Relaxed structures from a DFT study of Ni(CH3N(CH3)CH2CHN(CH3)CH3)Cl2 adsorbed on Ni(111)

They can include metastable forms and reference structures, such as a clean host or a free molecule. Learned potentials proposed many of the starting structures, and made any amorphous part.

A slab (C6Cl2H15N2Ni101, net moment 64.5 μB), relaxed in rev-vdW-DF2 with the first 50 atoms held:
126
Lattice="12.3637 0 0 -6.1818 10.7072 0 0 0 25" pbc="T T F"
Ni 0 0 6
Ni 2.473 0 6
Ni 4.946 0 6
Ni 7.418 0 6
Ni 9.891 0 6
Ni -1.236 2.141 6
Ni 1.236 2.141 6
Ni 3.709 2.141 6
Ni 6.182 2.141 6
Ni 8.655 2.141 6
Ni -2.473 4.283 6
Ni 0 4.283 6
Ni 2.473 4.283 6
Ni 4.946 4.283 6
Ni 7.418 4.283 6
Ni -3.709 6.424 6
Ni -1.236 6.424 6
Ni 1.236 6.424 6
Ni 3.709 6.424 6
Ni 6.182 6.424 6
Ni -4.946 8.566 6
Ni -2.473 8.566 6
Ni 0 8.566 6
Ni 2.473 8.566 6
Ni 4.946 8.566 6
Ni 0 1.428 8.019
Ni 2.473 1.428 8.019
Ni 4.946 1.428 8.019
Ni 7.418 1.428 8.019
Ni 9.891 1.428 8.019
Ni -1.236 3.569 8.019
Ni 1.236 3.569 8.019
Ni 3.709 3.569 8.019
Ni 6.182 3.569 8.019
Ni 8.655 3.569 8.019
Ni -2.473 5.71 8.019
Ni 0 5.71 8.019
Ni 2.473 5.71 8.019
Ni 4.946 5.71 8.019
Ni 7.418 5.71 8.019
Ni -3.709 7.852 8.019
Ni -1.236 7.852 8.019
Ni 1.236 7.852 8.019
Ni 3.709 7.852 8.019
Ni 6.182 7.852 8.019
Ni -4.946 9.993 8.019
Ni -2.473 9.993 8.019
Ni 0 9.993 8.019
Ni 2.473 9.993 8.019
Ni 4.946 9.993 8.019
Ni 1.24 0.715 10.027
Ni 3.711 0.715 10.032
Ni 6.175 0.72 10.013
Ni 8.656 0.722 10.037
Ni 11.131 0.718 10.022
Ni -0.004 2.855 10.029
Ni 2.473 2.86 10.025
Ni 4.946 2.86 10.032
Ni -1.237 4.997 10.032
Ni 1.235 4.997 10.023
Ni 6.181 4.992 10.026
Ni 8.655 4.996 10.031
Ni -2.471 7.139 10.031
Ni 2.486 7.12 10.038
Ni 7.414 7.138 10.032
Ni -3.703 9.28 10.032
Ni 1.229 9.275 10.03
Ni 3.71 9.281 10.014
Ni 6.183 9.277 10.026
Ni 7.43 2.847 10.056
Ni 9.874 2.844 10.068
Ni 3.708 5.013 10.057
Ni 4.927 7.126 10.055
Ni 0.004 7.155 10.059
Ni -1.22 9.272 10.059
Ni 0.009 0.007 12.018
Ni 2.465 0.004 12.033
Ni 4.922 0.017 12.017
Ni 7.404 0.006 11.98
Ni -1.22 2.142 12.026
Ni 1.236 2.143 12.027
Ni 3.697 2.148 12.026
Ni 6.155 2.155 12.02
Ni -2.473 4.294 12.032
Ni -0.006 4.28 12.025
Ni 2.467 4.279 12.022
Ni 4.944 4.293 12.027
Ni 7.417 4.298 12.022
Ni -1.248 6.416 12.028
Ni 1.239 6.406 12.002
Ni 6.186 6.421 12.018
Ni 8.649 6.428 12.034
Ni -4.941 8.569 12.026
Ni -2.489 8.564 12.027
Ni 2.494 8.558 11.976
Ni 4.961 8.571 12.01
Ni 3.736 10.695 12.019
Ni 8.656 2.136 12.185
Ni 0.001 8.567 12.175
Ni 3.708 6.459 12.299
Ni 2.404 9.954 13.908
H 5.173 8.293 14.05
H 2.479 4.124 14.215
Cl 8.368 1.519 14.337
H 5.076 4.32 14.307
C 3.545 6.816 14.369
H 2.497 7.149 14.369
Cl 0.391 8.865 14.36
H 5.298 10.454 14.682
C 4.465 7.949 14.834
C 2.51 4.757 15.145
N 3.648 5.643 15.131
C 4.918 4.956 15.219
H 1.574 5.33 15.193
H 5.756 5.661 15.266
N 3.733 9.165 15.3
C 4.747 10.206 15.602
H 5.1 7.593 15.671
H 10.426 0.402 15.967
H 2.579 4.072 16.002
H 4.932 4.299 16.1
H 2.255 8.066 16.361
H 5.457 9.838 16.368
C 2.99 8.858 16.545
H 2.461 9.759 16.878
H 3.691 8.529 17.335

A slab (C6Cl2H15N2Ni101, net moment 64.4 μB), relaxed in rev-vdW-DF2 with the first 50 atoms held:
126
Lattice="12.3637 0 0 -6.1818 10.7072 0 0 0 25" pbc="T T F"
Ni 0 0 6
Ni 2.473 0 6
Ni 4.946 0 6
Ni 7.418 0 6
Ni 9.891 0 6
Ni -1.236 2.141 6
Ni 1.236 2.141 6
Ni 3.709 2.141 6
Ni 6.182 2.141 6
Ni 8.655 2.141 6
Ni -2.473 4.283 6
Ni 0 4.283 6
Ni 2.473 4.283 6
Ni 4.946 4.283 6
Ni 7.418 4.283 6
Ni -3.709 6.424 6
Ni -1.236 6.424 6
Ni 1.236 6.424 6
Ni 3.709 6.424 6
Ni 6.182 6.424 6
Ni -4.946 8.566 6
Ni -2.473 8.566 6
Ni 0 8.566 6
Ni 2.473 8.566 6
Ni 4.946 8.566 6
Ni 0 1.428 8.019
Ni 2.473 1.428 8.019
Ni 4.946 1.428 8.019
Ni 7.418 1.428 8.019
Ni 9.891 1.428 8.019
Ni -1.236 3.569 8.019
Ni 1.236 3.569 8.019
Ni 3.709 3.569 8.019
Ni 6.182 3.569 8.019
Ni 8.655 3.569 8.019
Ni -2.473 5.71 8.019
Ni 0 5.71 8.019
Ni 2.473 5.71 8.019
Ni 4.946 5.71 8.019
Ni 7.418 5.71 8.019
Ni -3.709 7.852 8.019
Ni -1.236 7.852 8.019
Ni 1.236 7.852 8.019
Ni 3.709 7.852 8.019
Ni 6.182 7.852 8.019
Ni -4.946 9.993 8.019
Ni -2.473 9.993 8.019
Ni 0 9.993 8.019
Ni 2.473 9.993 8.019
Ni 4.946 9.993 8.019
Ni 6.18 0.71 10.016
Ni 8.652 0.715 10.025
Ni 11.128 0.714 10.013
Ni 4.926 2.837 10.03
Ni 7.412 2.86 10.021
Ni 9.892 2.859 10.02
Ni -1.23 4.996 10.024
Ni 1.248 4.997 10.048
Ni 3.704 4.997 10.014
Ni 6.188 5.01 10.029
Ni 8.658 5.002 10.023
Ni -2.474 7.143 10.029
Ni 2.469 7.137 10.028
Ni -3.71 9.284 10.027
Ni -1.24 9.281 10.027
Ni 1.236 9.276 10.031
Ni 3.709 9.273 10.03
Ni 6.186 9.276 10.018
Ni 1.241 0.733 10.052
Ni 3.709 0.735 10.052
Ni 0.025 2.846 10.057
Ni 2.475 2.838 10.109
Ni 0.013 7.129 10.053
Ni 4.946 7.123 10.063
Ni 7.402 7.129 10.061
Ni 4.979 4.248 11.938
Ni 4.945 0.004 12.017
Ni 7.413 0.011 12.023
Ni 9.879 0.013 12.015
Ni 6.192 2.13 11.994
Ni 8.652 2.143 12.022
Ni 11.095 2.143 11.994
Ni -0.025 4.288 12
Ni 2.488 4.261 12.043
Ni 7.443 4.279 12.002
Ni 9.888 4.284 12.026
Ni -3.694 6.428 12.025
Ni -1.255 6.429 12.026
Ni 3.698 6.45 12.044
Ni -4.938 8.583 12.024
Ni -2.478 8.572 12.031
Ni -0.026 8.59 12.023
Ni 2.461 8.607 12.027
Ni 4.952 8.599 12.012
Ni -3.702 10.704 12.006
Ni 6.167 10.699 11.991
Ni 1.2 6.438 12.1
Ni 1.203 2.131 12.245
Ni 6.193 6.427 12.178
Ni 3.727 2.155 12.319
Ni 4.039 4.91 13.93
Cl 2.441 6.656 14.044
H 6.248 2.765 14.123
C 3.733 2.036 14.3
N 1.117 2.054 14.33
H 0.192 0.137 14.42
Cl 5.888 6.282 14.398
H 4.441 1.202 14.459
H 11.431 1.529 14.504
H -0.125 3.758 14.475
H 2.404 0.441 14.563
H 1.622 4.101 14.592
C 0.049 1.151 14.827
C 2.412 1.509 14.842
C 0.832 3.396 14.883
N 4.36 3.233 14.992
C 5.818 2.978 15.118
H 6.319 3.865 15.521
H 5.989 2.104 15.773
H 0.076 1.106 15.934
H 2.371 1.548 15.952
H 0.749 3.345 15.988
C 3.879 3.495 16.374
H 2.818 3.757 16.386
H 4.452 4.343 16.773
H 4.049 2.617 17.025

A slab (C6Cl2H15N2Ni101, net moment 64.3 μB), relaxed in rev-vdW-DF2 with the first 50 atoms held:
126
Lattice="12.3637 0 0 -6.1818 10.7072 0 0 0 25" pbc="T T F"
Ni 0 0 6
Ni 2.473 0 6
Ni 4.946 0 6
Ni 7.418 0 6
Ni 9.891 0 6
Ni -1.236 2.141 6
Ni 1.236 2.141 6
Ni 3.709 2.141 6
Ni 6.182 2.141 6
Ni 8.655 2.141 6
Ni -2.473 4.283 6
Ni 0 4.283 6
Ni 2.473 4.283 6
Ni 4.946 4.283 6
Ni 7.418 4.283 6
Ni -3.709 6.424 6
Ni -1.236 6.424 6
Ni 1.236 6.424 6
Ni 3.709 6.424 6
Ni 6.182 6.424 6
Ni -4.946 8.566 6
Ni -2.473 8.566 6
Ni 0 8.566 6
Ni 2.473 8.566 6
Ni 4.946 8.566 6
Ni 0 1.428 8.019
Ni 2.473 1.428 8.019
Ni 4.946 1.428 8.019
Ni 7.418 1.428 8.019
Ni 9.891 1.428 8.019
Ni -1.236 3.569 8.019
Ni 1.236 3.569 8.019
Ni 3.709 3.569 8.019
Ni 6.182 3.569 8.019
Ni 8.655 3.569 8.019
Ni -2.473 5.71 8.019
Ni 0 5.71 8.019
Ni 2.473 5.71 8.019
Ni 4.946 5.71 8.019
Ni 7.418 5.71 8.019
Ni -3.709 7.852 8.019
Ni -1.236 7.852 8.019
Ni 1.236 7.852 8.019
Ni 3.709 7.852 8.019
Ni 6.182 7.852 8.019
Ni -4.946 9.993 8.019
Ni -2.473 9.993 8.019
Ni 0 9.993 8.019
Ni 2.473 9.993 8.019
Ni 4.946 9.993 8.019
Ni 3.713 0.716 10.042
Ni 8.655 0.71 10.027
Ni 11.129 0.714 10.029
Ni 0 2.854 10.027
Ni 2.474 2.855 10.023
Ni 7.418 2.851 10.021
Ni 9.889 2.857 10.028
Ni -1.239 4.999 10.027
Ni 1.239 4.996 10.026
Ni 6.165 4.975 10.029
Ni 8.653 5.002 10.031
Ni -0.006 7.138 10.028
Ni 2.471 7.139 10.026
Ni 7.425 7.137 10.008
Ni 4.938 7.155 10.028
Ni -3.699 9.286 10.034
Ni -1.242 9.283 10.043
Ni 1.239 9.282 10.03
Ni 6.175 9.278 10.043
Ni 1.251 0.703 10.056
Ni 6.166 0.707 10.053
Ni 4.946 2.871 10.055
Ni 3.726 4.989 10.057
Ni -2.477 7.154 10.063
Ni 3.726 9.271 10.065
Ni 6.15 6.388 11.935
Ni -0.018 0.029 12.022
Ni 7.433 0.009 12.028
Ni 9.88 0.018 12.028
Ni 8.656 2.145 12.024
Ni 1.219 2.166 12.023
Ni 3.703 2.185 12.012
Ni 6.186 2.158 12.017
Ni 11.117 2.155 12.031
Ni -0.01 4.286 12.028
Ni 2.453 4.29 12.022
Ni 7.42 4.277 12.005
Ni 9.888 4.282 12.026
Ni -1.238 6.404 12.03
Ni 1.226 6.423 12.023
Ni 3.684 6.424 11.998
Ni 0.028 8.549 12.013
Ni 2.463 8.566 12.029
Ni 7.411 8.562 11.993
Ni 2.432 0.033 12.077
Ni 4.989 0.026 12.082
Ni 8.645 6.404 12.072
Ni -2.473 8.51 12.088
Ni 4.944 8.575 12.185
Ni 4.957 4.303 12.316
Cl -2.464 9.973 13.84
Ni 7.109 7.118 13.854
H 7.223 3.993 14.11
H 2.264 4.288 14.203
H 3.671 2.138 14.304
C 5.118 4.652 14.378
H 4.891 5.727 14.358
Cl 5.428 8.542 14.409
H 9.126 5.045 14.72
C 6.555 4.433 14.876
C 2.814 4.566 15.146
C 4.152 2.56 15.224
N 4.143 4.005 15.156
H 2.855 5.662 15.198
H 5.175 2.164 15.264
N 7.204 5.703 15.327
C 8.63 5.422 15.626
H 6.554 3.725 15.73
H -3.238 6.35 15.94
H 2.233 4.168 15.99
H 3.582 2.216 16.099
H 8.714 4.672 16.435
H 5.486 6.385 16.374
C 6.547 6.191 16.562
H 7.023 7.129 16.878
H 6.645 5.44 17.367

A slab (C6Cl2H15N2Ni101, net moment 64.2 μB), relaxed in rev-vdW-DF2 with the first 50 atoms held:
126
Lattice="12.3637 0 0 -6.1818 10.7072 0 0 0 25" pbc="T T F"
Ni 0 0 6
Ni 2.473 0 6
Ni 4.946 0 6
Ni 7.418 0 6
Ni 9.891 0 6
Ni -1.236 2.141 6
Ni 1.236 2.141 6
Ni 3.709 2.141 6
Ni 6.182 2.141 6
Ni 8.655 2.141 6
Ni -2.473 4.283 6
Ni 0 4.283 6
Ni 2.473 4.283 6
Ni 4.946 4.283 6
Ni 7.418 4.283 6
Ni -3.709 6.424 6
Ni -1.236 6.424 6
Ni 1.236 6.424 6
Ni 3.709 6.424 6
Ni 6.182 6.424 6
Ni -4.946 8.566 6
Ni -2.473 8.566 6
Ni 0 8.566 6
Ni 2.473 8.566 6
Ni 4.946 8.566 6
Ni 0 1.428 8.019
Ni 2.473 1.428 8.019
Ni 4.946 1.428 8.019
Ni 7.418 1.428 8.019
Ni 9.891 1.428 8.019
Ni -1.236 3.569 8.019
Ni 1.236 3.569 8.019
Ni 3.709 3.569 8.019
Ni 6.182 3.569 8.019
Ni 8.655 3.569 8.019
Ni -2.473 5.71 8.019
Ni 0 5.71 8.019
Ni 2.473 5.71 8.019
Ni 4.946 5.71 8.019
Ni 7.418 5.71 8.019
Ni -3.709 7.852 8.019
Ni -1.236 7.852 8.019
Ni 1.236 7.852 8.019
Ni 3.709 7.852 8.019
Ni 6.182 7.852 8.019
Ni -4.946 9.993 8.019
Ni -2.473 9.993 8.019
Ni 0 9.993 8.019
Ni 2.473 9.993 8.019
Ni 4.946 9.993 8.019
Ni 1.241 0.718 10.025
Ni 3.711 0.71 10.028
Ni 6.187 0.71 10.032
Ni 8.66 0.711 10.044
Ni 0.001 2.856 10.031
Ni 2.473 2.855 10.026
Ni 4.946 2.855 10.027
Ni 7.415 2.856 10.031
Ni 9.891 2.853 10.028
Ni -1.236 4.995 10.02
Ni 3.706 4.992 10.012
Ni 8.651 4.997 10.029
Ni -2.474 7.139 10.022
Ni 0.016 7.13 10.048
Ni 4.943 7.132 10.01
Ni -1.232 9.277 10.026
Ni 1.247 9.273 10.042
Ni 3.695 9.283 10.023
Ni 6.206 9.288 10.005
Ni 11.11 0.701 10.058
Ni 1.236 5.018 10.06
Ni 6.18 5.02 10.064
Ni 2.449 7.144 10.085
Ni 7.406 7.141 10.055
Ni -3.72 9.269 10.061
Ni 4.966 8.603 11.903
Ni 0.024 0.032 12.006
Ni 2.483 0.015 12.032
Ni 7.387 0.015 12.019
Ni 1.239 2.146 12.031
Ni 3.708 2.136 12.031
Ni 6.175 2.142 12.032
Ni -1.237 2.153 12.03
Ni 8.648 2.158 12.026
Ni -0.012 4.274 12.021
Ni 2.461 4.265 12.012
Ni 4.934 4.258 12.02
Ni 7.418 4.269 12.03
Ni 9.889 4.279 12.026
Ni -3.686 6.406 12.01
Ni -1.241 6.417 11.999
Ni 3.685 6.367 11.984
Ni -2.455 8.569 12.021
Ni -0.003 8.555 12.007
Ni -1.24 10.706 12.03
Ni 9.902 0.019 12.12
Ni 6.16 6.403 12.146
Ni 2.487 8.53 12.122
Ni -4.923 8.587 12.117
Ni 1.212 6.392 12.36
Ni 4.3 7.601 13.884
Cl 6.625 7.615 14.084
Cl 3.145 9.616 14.109
H 2.754 4.799 14.223
H -1.533 7.239 14.224
H -1.058 4.66 14.282
C 1.272 6.419 14.468
H 1.529 7.485 14.514
H 4.948 4.766 14.775
C 2.421 5.54 14.971
C -0.496 4.883 15.225
N 0.074 6.211 15.16
C -0.91 7.267 15.155
H -0.42 8.25 15.197
H 0.28 4.115 15.33
N 3.632 6.319 15.365
C 4.698 5.338 15.681
H 2.087 4.973 15.864
H 5.595 5.867 16.024
H -1.586 7.149 16.015
H -1.198 4.817 16.069
H 2.531 7.822 16.39
H 4.357 4.643 16.471
C 3.347 7.114 16.581
H 4.245 7.681 16.86
H 3.059 6.449 17.417
